Relaxed crystal structures

Al2Ir2O7 (I-4m2), relaxed in r2SCAN:
{"group": "I-4m2", "cell": {"a": 6.748, "c": 9.552}, "sites": [["Al", "8i", 0.2382, 0, 0.8677], ["Ir", "8i", 0.2456, 0, 0.3743], ["O", "2a", 0, 0, 0], ["O", "2c", 0, 0.5, 0.25], ["O", "4e", 0, 0, 0.2622], ["O", "4f", 0, 0.5, 0.5427], ["O", "8g", 0.265, 0.265, 0], ["O", "8h", 0.2629, 0.7629, 0.25]]}

Sr4ZnIr3O12 (P-1), relaxed in r2SCAN:
{"group": "P-1", "cell": {"a": 5.622, "b": 5.577, "c": 7.848, "alpha": 89.3, "beta": 89.86, "gamma": 89.95}, "sites": [["Sr", "2i", 0.0052, 0.5235, 0.7591], ["Sr", "2i", 0.5028, 0.0203, 0.7591], ["Zn", "1a", 0, 0, 0], ["Ir", "1b", 0, 0, 0.5], ["Ir", "1e", 0.5, 0.5, 0], ["Ir", "1h", 0.5, 0.5, 0.5], ["O", "2i", 0.0494, 0.0045, 0.2583], ["O", "2i", 0.1943, 0.3038, 0.525], ["O", "2i", 0.2426, 0.2716, 0.9748], ["O", "2i", 0.2737, 0.7593, 0.9718], ["O", "2i", 0.3024, 0.8057, 0.5294], ["O", "2i", 0.439, 0.508, 0.2486]]}
